Relaxed structures from a DFT study of C on O's site next to Ca on Al's site in Al2O3 (R-3c)

They can include metastable forms, forms that only their symmetry keeps from distorting, and reference structures, such as a clean host or a free molecule. Many lattices were held, and may come from another functional. Learned potentials proposed many of the starting structures, and made any amorphous part.

A supercell with the defect (75 Al, 1 C, 1 Ca and 113 O atoms, charge +1), relaxed in r2SCAN:
190
Lattice="4.7596 10.9917 -4.3321 7.1393 -9.6178 -4.3321 -11.8989 -1.374 -4.3321" pbc="T T T"
Al 0 0.013 -11.038
Al -0.007 -2.753 -10.572
Al -2.378 1.39 -10.57
Al 2.39 1.374 -10.568
O -3.107 -2.857 -9.751
O 4.047 -1.269 -9.755
O -3.104 -5.368 -9.728
O -0.921 -4.12 -9.734
O 1.649 -2.851 -9.748
O -0.723 -1.26 -9.733
O -3.299 0.007 -9.738
O 1.46 0.002 -9.733
O 6.228 -0.002 -9.748
O -0.724 1.262 -9.728
O 4.04 1.26 -9.731
O -3.115 2.867 -9.734
O 1.651 2.856 -9.73
O -0.925 4.136 -9.739
O -3.114 5.391 -9.741
Al -4.773 -5.497 -8.905
Al -0.009 -5.5 -8.907
Al -2.387 -1.38 -8.918
Al 2.4 -1.375 -8.927
Al 7.143 -1.377 -8.904
Al -4.76 2.747 -8.909
Al 4.769 2.748 -8.918
Al -0.009 2.765 -8.925
Al -2.364 6.866 -8.905
Al -4.776 -8.201 -8.474
Al -2.389 -4.127 -8.425
Al 2.363 -4.121 -8.426
Al -4.764 0.003 -8.431
Al -0.004 -0.004 -8.444
Al 4.788 -0.005 -8.435
Al 9.504 -0.021 -8.376
Al -2.39 4.135 -8.429
Al 2.386 4.133 -8.431
Al -4.72 8.237 -8.375
O -3.835 -9.623 -7.568
O 0.729 -6.752 -7.578
O -4.031 -6.75 -7.564
O -6.227 -5.474 -7.554
O -1.46 -5.498 -7.575
O 3.247 -5.46 -7.578
O -4.036 -4.228 -7.579
O 0.715 -4.232 -7.59
O 5.492 -4.246 -7.583
O -6.426 -2.635 -7.584
O -1.666 -2.631 -7.595
O 3.118 -2.639 -7.592
O 7.879 -2.613 -7.586
O -3.848 -1.372 -7.584
O 0.923 -1.365 -7.573
O 5.688 -1.38 -7.583
O 10.45 -1.389 -7.555
O -6.431 -0.123 -7.591
O -1.645 -0.097 -7.567
O 3.134 -0.132 -7.621
O 7.861 -0.108 -7.576
O -4.05 1.483 -7.601
O 0.728 1.475 -7.558
O 5.497 1.492 -7.59
O -6.224 2.729 -7.583
O -1.454 2.763 -7.601
O 3.295 2.754 -7.572
O 8.045 2.756 -7.569
O -4.044 4.012 -7.59
O 0.741 4.007 -7.567
O 5.481 4.015 -7.58
O -6.397 5.611 -7.578
O -1.644 5.607 -7.577
O 3.114 5.614 -7.589
O -3.824 6.864 -7.571
O 0.925 6.877 -7.591
O -1.643 8.13 -7.584
O -6.41 8.151 -7.583
O -6.429 -8.35 -7.533
O -1.618 -8.358 -7.537
O 10.235 1.461 -7.537
O -4.009 9.73 -7.544
Al -0.012 -2.766 -6.776
Al 2.415 1.346 -6.84
Al -2.416 1.409 -6.783
Al -7.142 -6.862 -6.736
Al -2.386 -6.868 -6.738
Al 2.386 -6.852 -6.739
Al -4.768 -2.758 -6.74
Al 4.782 -2.774 -6.741
Al 9.528 -2.768 -6.733
Al -7.151 1.368 -6.716
Al 7.142 1.375 -6.737
Al -4.752 5.491 -6.733
Al 0.008 5.515 -6.733
Al 4.755 5.502 -6.738
Al -2.362 9.612 -6.73
Al 2.384 -9.612 -6.255
Al -4.762 -5.495 -6.264
Al -0.006 -5.502 -6.261
Al -2.423 -1.38 -6.288
Al 2.43 -1.433 -6.301
Al 7.152 -1.384 -6.266
Al -4.789 2.753 -6.27
Al -0.002 2.806 -6.296
Al 4.788 2.768 -6.28
Al -2.372 6.862 -6.257
Al 2.387 6.869 -6.268
Al 7.138 6.868 -6.258
Al 4.802 -5.525 -6.248
Al -7.132 -1.374 -6.249
Al -9.554 2.751 -6.22
O -0.74 -1.503 -5.48
O 1.754 0.108 -5.5
O 3.909 1.348 -5.474
O -0.947 1.444 -5.458
O -3.144 2.637 -5.469
O 1.467 5.508 -5.454
O 4.035 -9.736 -5.401
O 1.65 -8.127 -5.417
O -0.926 -6.869 -5.406
O 3.813 -6.864 -5.4
O -3.112 -5.611 -5.409
O 1.633 -5.602 -5.405
O 6.381 -5.574 -5.351
O -5.483 -4.005 -5.415
O -0.742 -4.006 -5.425
O 4.028 -4.009 -5.415
O -8.048 -2.753 -5.415
O -3.303 -2.745 -5.42
O 1.45 -2.747 -5.428
O 6.218 -2.74 -5.414
O -5.485 -1.488 -5.42
O 4.043 -1.492 -5.421
O -7.846 0.101 -5.399
O -3.119 0.118 -5.43
O 6.434 0.107 -5.42
O -5.686 1.37 -5.416
O -7.872 2.626 -5.412
O 6.413 2.634 -5.419
O -5.505 4.239 -5.427
O -0.728 4.232 -5.397
O 4.022 4.217 -5.412
O -3.31 5.496 -5.42
O 6.21 5.492 -5.415
O 4.035 6.748 -5.417
O -0.723 6.759 -5.415
O 1.655 8.349 -5.411
O 6.415 8.359 -5.397
O -10.159 -1.491 -5.326
O -10.368 1.357 -5.338
O 1.603 2.581 -5.301
O 3.817 9.561 -5.34
O 6.338 -8.144 -5.236
Al 0.039 0.035 -5.111
Al -2.396 -4.125 -4.578
Al 2.38 -4.123 -4.579
Al -4.778 -0.009 -4.57
Al 4.824 -0.048 -4.587
Al -2.421 4.116 -4.565
Al 4.696 -8.226 -4.514
Al -9.458 0.038 -4.503
Al 2.385 4.182 -4.543
Al 4.772 8.187 -4.535
Al 2.604 1.363 -4.248
Al 2.367 -6.853 -4.094
Al -0.024 -2.79 -4.127
Al 4.752 -2.767 -4.094
Al -4.757 -2.746 -4.094
Al -7.12 1.382 -4.075
Al -2.463 1.376 -4.141
Al 0.003 5.516 -4.084
Al 4.781 5.485 -4.086
O 0.916 -4.115 -3.25
O -1.651 -2.855 -3.251
O -1.484 -0.062 -3.296
O 3.252 0.001 -3.256
O -4.058 1.246 -3.253
O -1.871 2.851 -3.306
O 1.044 4.298 -3.272
O 3.098 -5.373 -3.242
O 3.092 -2.848 -3.25
O -4.023 -1.263 -3.249
O 0.696 -1.342 -3.225
O -6.215 -0.008 -3.245
C 0.066 0.022 -3.193
O 3.076 2.804 -3.243
O 3.178 5.393 -3.231
Ca 0.125 2.447 -2.774
Al -2.396 -1.399 -2.372
Al 2.39 -1.389 -2.368
Al 0.018 0.008 -1.267

A supercell with the defect (31 Al, 1 C, 1 Ca and 47 O atoms, charge +1), relaxed in r2SCAN:
80
Lattice="4.7596 8.2438 0 9.5191 0 0 4.7596 -2.7479 -8.6642" pbc="T T T"
Al 9.52 -0.005 -8.46
Al 14.275 0.031 -8.514
Al 11.93 4.115 -8.388
Al 16.637 4.105 -8.394
O 5.684 -1.378 -7.587
O 10.437 -1.365 -7.567
O 12.638 -0.134 -7.581
O 10.243 1.474 -7.556
O 14.998 1.497 -7.608
O 8.067 2.744 -7.579
O 10.255 4.015 -7.561
O 14.988 4.011 -7.588
O 12.645 5.613 -7.572
O 7.909 -0.102 -7.537
O 12.802 2.762 -7.537
O 17.391 5.571 -7.541
Al 11.93 1.339 -6.829
Al 7.101 1.397 -6.779
Al 14.281 5.481 -6.752
Al 9.537 5.508 -6.691
Al 7.117 -1.384 -6.28
Al 11.952 -1.421 -6.28
Al 9.506 2.806 -6.28
Al 14.276 2.764 -6.29
O 8.788 -1.505 -5.465
O 11.265 0.111 -5.49
O 13.415 1.352 -5.462
O 6.379 2.639 -5.465
O 4.045 -1.493 -5.399
O 6.425 0.116 -5.432
O 8.57 1.454 -5.439
O 8.791 4.234 -5.376
O 13.525 4.227 -5.415
O 10.984 5.511 -5.438
O 15.724 5.5 -5.424
O 11.106 2.582 -5.29
Al 9.552 0.041 -5.12
Al 4.805 -0.036 -4.581
Al 7.09 4.114 -4.563
Al 11.888 4.173 -4.539
Al 12.108 1.358 -4.236
Al 7.066 1.384 -4.134
Al 9.505 5.509 -4.056
Al 14.255 5.479 -4.115
O 3.245 -0.004 -3.252
O 8.036 -0.049 -3.286
O 5.445 1.249 -3.264
O 7.641 2.861 -3.301
O 10.551 4.301 -3.261
C 9.606 0.029 -3.211
O 12.585 2.813 -3.243
O 5.619 4.155 -3.249
O 7.846 5.388 -3.243
O 12.674 5.41 -3.234
O 14.985 6.917 -3.218
O 10.245 7.014 -3.245
Ca 9.641 2.44 -2.802
Al 4.756 2.764 -2.412
Al 7.148 6.845 -2.364
Al 11.895 6.84 -2.381
Al 4.769 0.001 -1.915
Al 7.179 4.093 -1.924
Al 11.86 4.118 -1.897
Al 9.538 0.007 -1.297
O 6.419 -0.114 -1.069
O 4.051 1.478 -1.075
O 6.196 2.755 -1.074
O 4.017 3.995 -1.078
O 6.411 5.604 -1.056
O 11.179 5.621 -1.066
O 8.607 6.87 -1.083
O 1.732 -0.126 -0.995
O 11.051 2.724 -1.019
O 8.755 4.043 -1.034
O 13.341 6.822 -1.009
O 8.724 1.469 -0.934
Al 9.516 5.481 -0.27
Al 2.437 1.399 -0.196
Al 7.09 1.39 -0.213
Al 4.765 5.441 -0.234

A supercell with the defect (31 Al, 1 C, 1 Ca and 47 O atoms, charge +1), relaxed in HSE06:
80
Lattice="4.7596 8.2438 0 9.5191 0 0 4.7596 -2.7479 -8.6642" pbc="T T T"
Al 9.52 -0.004 -8.46
Al 14.275 0.032 -8.511
Al 11.93 4.116 -8.388
Al 16.638 4.105 -8.392
O 5.684 -1.378 -7.586
O 10.438 -1.364 -7.567
O 12.637 -0.133 -7.58
O 10.242 1.475 -7.556
O 14.998 1.498 -7.608
O 8.067 2.745 -7.579
O 10.255 4.016 -7.562
O 14.987 4.012 -7.588
O 12.646 5.614 -7.572
O 7.91 -0.101 -7.537
O 12.802 2.763 -7.537
O 17.391 5.572 -7.54
Al 11.93 1.339 -6.832
Al 7.102 1.398 -6.781
Al 14.281 5.482 -6.753
Al 9.538 5.509 -6.691
Al 7.119 -1.384 -6.279
Al 11.953 -1.422 -6.279
Al 9.506 2.808 -6.28
Al 14.276 2.766 -6.289
O 8.789 -1.502 -5.466
O 11.269 0.111 -5.489
O 13.418 1.352 -5.463
O 6.378 2.638 -5.466
O 4.046 -1.493 -5.398
O 6.426 0.116 -5.431
O 8.569 1.454 -5.441
O 8.792 4.235 -5.376
O 13.525 4.229 -5.415
O 10.985 5.512 -5.438
O 15.724 5.502 -5.423
O 11.107 2.58 -5.29
Al 9.556 0.045 -5.123
Al 4.807 -0.037 -4.582
Al 7.09 4.113 -4.564
Al 11.887 4.173 -4.54
Al 12.115 1.36 -4.238
Al 7.066 1.382 -4.134
Al 9.505 5.508 -4.055
Al 14.255 5.48 -4.113
O 8.045 -0.057 -3.285
O 3.244 -0.003 -3.253
O 5.446 1.247 -3.264
O 7.642 2.86 -3.303
O 10.551 4.298 -3.263
C 9.583 0.019 -3.21
O 12.587 2.812 -3.244
O 5.619 4.155 -3.249
O 7.844 5.389 -3.242
O 12.672 5.408 -3.234
O 14.971 6.924 -3.215
O 10.245 7.013 -3.244
Ca 9.642 2.437 -2.796
Al 4.757 2.764 -2.414
Al 7.142 6.847 -2.368
Al 11.894 6.838 -2.381
Al 4.769 0.001 -1.914
Al 7.178 4.094 -1.923
Al 11.861 4.118 -1.897
Al 9.538 0.008 -1.291
O 6.419 -0.114 -1.069
O 4.052 1.478 -1.075
O 6.196 2.756 -1.074
O 4.017 3.994 -1.078
O 6.41 5.605 -1.057
O 11.178 5.621 -1.067
O 8.605 6.87 -1.084
O 1.733 -0.124 -0.997
O 11.051 2.723 -1.019
O 8.754 4.044 -1.032
O 13.341 6.822 -1.007
O 8.723 1.471 -0.93
Al 9.515 5.482 -0.272
Al 2.439 1.401 -0.196
Al 7.089 1.39 -0.212
Al 4.765 5.441 -0.236

A supercell with the defect (31 Al, 1 C, 1 Ca and 47 O atoms, charge +1), relaxed in PBEsol:
80
Lattice="4.7596 8.2438 0 9.5191 0 0 4.7596 -2.7479 -8.6642" pbc="T T T"
Al 9.52 -0.003 -8.456
Al 14.273 0.033 -8.513
Al 11.933 4.114 -8.388
Al 16.636 4.104 -8.394
O 5.681 -1.38 -7.594
O 10.437 -1.364 -7.564
O 12.638 -0.135 -7.58
O 10.24 1.475 -7.55
O 14.995 1.497 -7.606
O 8.069 2.745 -7.582
O 10.253 4.017 -7.57
O 14.986 4.01 -7.589
O 12.643 5.616 -7.57
O 7.91 -0.103 -7.532
O 12.805 2.763 -7.537
O 17.391 5.573 -7.548
Al 11.931 1.342 -6.824
Al 7.1 1.398 -6.78
Al 14.281 5.479 -6.753
Al 9.535 5.508 -6.695
Al 7.116 -1.385 -6.276
Al 11.952 -1.422 -6.279
Al 9.505 2.807 -6.281
Al 14.274 2.763 -6.284
O 8.785 -1.509 -5.458
O 11.271 0.106 -5.484
O 13.409 1.353 -5.459
O 6.38 2.639 -5.462
O 4.046 -1.494 -5.399
O 6.424 0.117 -5.433
O 8.562 1.461 -5.436
O 8.79 4.237 -5.38
O 13.525 4.227 -5.414
O 10.981 5.507 -5.436
O 15.723 5.501 -5.425
O 11.105 2.58 -5.298
Al 9.551 0.047 -5.125
Al 4.801 -0.033 -4.582
Al 7.092 4.115 -4.565
Al 11.887 4.166 -4.541
Al 12.088 1.349 -4.225
Al 7.072 1.383 -4.131
Al 9.506 5.508 -4.054
Al 14.255 5.482 -4.114
O 8.056 -0.05 -3.293
O 5.448 1.248 -3.263
O 7.649 2.862 -3.296
O 10.544 4.291 -3.257
O 3.252 -0.009 -3.25
C 9.605 0.032 -3.203
O 12.58 2.811 -3.242
O 5.622 4.158 -3.246
O 7.843 5.389 -3.246
O 12.671 5.404 -3.232
O 14.981 6.929 -3.218
O 10.25 7.014 -3.246
Ca 9.641 2.432 -2.798
Al 4.755 2.764 -2.415
Al 7.145 6.845 -2.367
Al 11.9 6.841 -2.383
Al 4.77 0 -1.914
Al 7.18 4.093 -1.922
Al 11.857 4.116 -1.897
Al 9.543 0.015 -1.278
O 6.422 -0.115 -1.071
O 4.054 1.479 -1.075
O 6.194 2.758 -1.072
O 4.015 3.992 -1.078
O 6.414 5.603 -1.056
O 11.18 5.621 -1.066
O 8.608 6.868 -1.083
O 1.744 -0.127 -1.001
O 11.046 2.721 -1.021
O 8.761 4.04 -1.04
O 13.339 6.82 -1.018
O 8.716 1.483 -0.945
Al 9.516 5.481 -0.272
Al 2.44 1.4 -0.198
Al 7.087 1.391 -0.214
Al 4.765 5.441 -0.239

A supercell with the defect (31 Al, 1 C, 1 Ca and 47 O atoms, charge +1), relaxed in RPBE:
80
Lattice="4.7596 8.2438 0 9.5191 0 0 4.7596 -2.7479 -8.6642" pbc="T T T"
Al 9.52 -0.004 -8.456
Al 14.274 0.032 -8.52
Al 11.932 4.115 -8.388
Al 16.636 4.104 -8.394
O 5.676 -1.378 -7.593
O 10.433 -1.365 -7.564
O 12.641 -0.133 -7.582
O 14.996 1.492 -7.606
O 8.065 2.745 -7.58
O 10.256 4.019 -7.567
O 14.988 4.013 -7.589
O 12.644 5.612 -7.57
O 7.912 -0.098 -7.531
O 10.242 1.471 -7.549
O 12.798 2.763 -7.534
O 17.394 5.569 -7.548
Al 11.931 1.339 -6.826
Al 7.099 1.399 -6.779
Al 14.28 5.479 -6.752
Al 9.536 5.508 -6.695
Al 7.115 -1.385 -6.276
Al 11.952 -1.424 -6.28
Al 9.505 2.808 -6.281
Al 14.273 2.763 -6.284
O 8.781 -1.507 -5.456
O 11.269 0.102 -5.483
O 13.412 1.352 -5.458
O 6.377 2.642 -5.461
O 4.043 -1.49 -5.399
O 6.423 0.113 -5.431
O 8.568 1.463 -5.429
O 8.788 4.234 -5.377
O 13.521 4.222 -5.413
O 10.985 5.507 -5.437
O 15.726 5.5 -5.424
O 11.097 2.581 -5.288
Al 9.55 0.045 -5.126
Al 4.801 -0.032 -4.582
Al 7.092 4.114 -4.563
Al 11.885 4.166 -4.538
Al 12.089 1.347 -4.226
Al 7.07 1.383 -4.127
Al 9.504 5.51 -4.054
Al 14.254 5.48 -4.114
O 8.051 -0.044 -3.288
O 5.447 1.252 -3.262
O 7.65 2.86 -3.292
O 10.54 4.298 -3.253
O 3.245 -0.008 -3.248
C 9.623 0.035 -3.21
O 12.578 2.806 -3.239
O 5.617 4.157 -3.246
O 7.845 5.392 -3.245
O 12.673 5.408 -3.232
O 14.989 6.922 -3.219
O 10.252 7.013 -3.246
Ca 9.653 2.423 -2.826
Al 4.753 2.764 -2.414
Al 7.148 6.844 -2.365
Al 11.901 6.842 -2.383
Al 4.77 0 -1.914
Al 7.182 4.092 -1.921
Al 11.855 4.117 -1.894
Al 9.541 0.014 -1.289
O 6.42 -0.111 -1.072
O 4.051 1.475 -1.074
O 6.197 2.759 -1.071
O 4.011 3.996 -1.077
O 6.412 5.599 -1.055
O 11.178 5.619 -1.064
O 8.612 6.869 -1.082
O 1.741 -0.123 -1.004
O 8.714 1.481 -0.956
O 11.048 2.719 -1.026
O 8.76 4.045 -1.041
O 13.344 6.819 -1.02
Al 9.516 5.481 -0.271
Al 2.438 1.4 -0.198
Al 7.089 1.391 -0.217
Al 4.765 5.441 -0.239
